Relaxed point defects in CaGe2O5 (Pbam)

Each is one defect in a periodic cell, named by the atoms that it adds and removes. Nearby atoms may have rearranged, and its site needn't be the most stable one. Unless it was free, the lattice is the bulk crystal's, which may come from another functional.

One O vacancy (Ca16Ge32O79), relaxed in HSE06:
127
Lattice="0 0 -11.4324 7.3444 8.274 5.7162 7.3444 -8.274 -5.7162" pbc="T T T"
O 6.541 -6.622 -15.668
Ge 6.563 -5.315 -14.359
O 4.813 -4.744 -14.314
O 7.366 -4.079 -13.231
O 6.605 -6.534 -12.96
Ge 7.355 -8.259 -12.864
Ge 3.689 -4.144 -12.863
Ge 11.005 -4.141 -12.856
O 4.448 -2.423 -12.948
O 11.792 -2.421 -12.927
Ca 8.336 -5.49 -11.493
O 4.835 -4.594 -11.453
Ca 6.381 -2.76 -11.485
O 13.54 -0.481 -11.458
O 9.867 -3.687 -11.433
Ca 2.673 -1.38 -11.449
Ca 10.005 -1.379 -11.435
O 6.201 -0.438 -11.401
O 6.584 -6.563 -9.959
Ge 3.692 -4.141 -10.04
Ge 11.006 -4.14 -10.026
Ge 7.35 -0.002 -9.99
O 4.461 -2.437 -9.95
O 11.783 -2.432 -9.936
O 8.118 -1.713 -9.904
O 6.585 1.706 -9.902
O 7.347 -4.141 -9.775
O 3.679 -0.025 -9.766
O 11.017 -0.008 -9.755
Ge 6.541 -5.349 -8.596
O 4.816 -4.756 -8.588
O 9.859 -3.551 -8.567
Ge 8.143 -2.948 -8.567
Ge 4.475 -1.224 -8.582
Ge 11.825 -1.21 -8.577
O 13.543 -0.623 -8.574
O 1.159 0.582 -8.598
Ge 2.874 1.185 -8.584
Ge 10.218 1.194 -8.575
O 4.847 3.519 -8.559
O 6.196 -0.614 -8.541
O 8.505 0.568 -8.529
Ge 6.552 2.92 -8.545
O 7.331 -4.147 -7.405
O 3.676 -0.023 -7.397
O 11.028 -0.003 -7.385
O 7.369 4.111 -7.377
O 6.576 -6.57 -7.231
O 4.427 -2.448 -7.222
O 11.774 -2.422 -7.205
O 8.112 -1.744 -7.153
O 6.599 1.683 -7.166
O 2.916 2.39 -7.208
O 10.253 2.412 -7.211
Ge 7.347 -0.038 -7.099
Ca 8.355 -5.537 -5.738
O 4.777 -4.625 -5.741
O 9.873 -3.679 -5.705
Ca 6.275 -2.831 -5.746
Ca 2.659 -1.386 -5.727
Ca 10.086 -1.38 -5.737
O 6.204 -0.499 -5.662
O 13.555 -0.449 -5.736
O 1.153 0.464 -5.73
Ca 4.628 1.379 -5.747
Ca 12.053 1.381 -5.739
Ca 8.377 2.766 -5.723
O 4.806 3.678 -5.721
O 9.89 4.587 -5.731
Ca 6.332 5.494 -5.725
O 8.474 0.386 -5.629
Ge 0.013 0.001 -4.323
Ge 7.241 0.135 -4.273
Ge 7.336 8.257 -4.325
O 7.289 -4.225 -4.198
O 4.423 -2.436 -4.245
O 11.793 -2.427 -4.226
O 6.51 1.774 -4.226
O 2.905 2.418 -4.227
O 10.252 2.415 -4.248
O 8.112 6.549 -4.24
O 3.679 -0.005 -4.06
O 11.025 -0.009 -4.064
O 7.356 4.131 -4.032
Ge 8.145 -2.809 -3.015
O 9.9 -3.609 -2.858
Ge 4.475 -1.216 -2.884
Ge 11.825 -1.212 -2.861
O 6.216 -0.614 -2.883
O 13.539 -0.596 -2.877
O 8.493 0.535 -2.899
O 1.161 0.583 -2.869
Ge 2.875 1.198 -2.867
Ge 10.215 1.191 -2.89
O 9.862 4.724 -2.877
Ge 8.153 5.353 -2.861
Ge 6.533 2.975 -2.831
O 4.818 3.55 -2.847
O 3.695 -0.001 -1.691
O 11.007 -0.001 -1.694
O 7.333 4.164 -1.659
O 6.615 1.709 -1.507
O 2.91 2.413 -1.497
O 10.204 2.408 -1.524
O 8.132 6.57 -1.504
O 8.125 -1.668 -1.396
Ge 7.382 -0.014 -1.361
Ge 3.667 4.131 -1.401
Ge 10.984 4.114 -1.429
O 1.142 0.433 -0.021
Ca 4.682 1.368 0.006
Ca 12.021 1.351 -0.011
Ca 8.334 2.77 0.013
O 4.817 3.677 0.003
O 9.852 4.58 -0.01
Ca 6.337 5.519 0.009
O 8.5 0.487 0.054
Ge 3.672 4.121 1.43
Ge 10.999 4.117 1.401
O 2.932 2.389 1.477
O 10.225 2.409 1.492
O 8.115 6.556 1.481
O 7.334 4.138 1.684
O 9.863 4.722 2.85
Ge 8.148 5.331 2.849
O 8.108 6.543 4.208
Ge 7.34 8.261 4.288
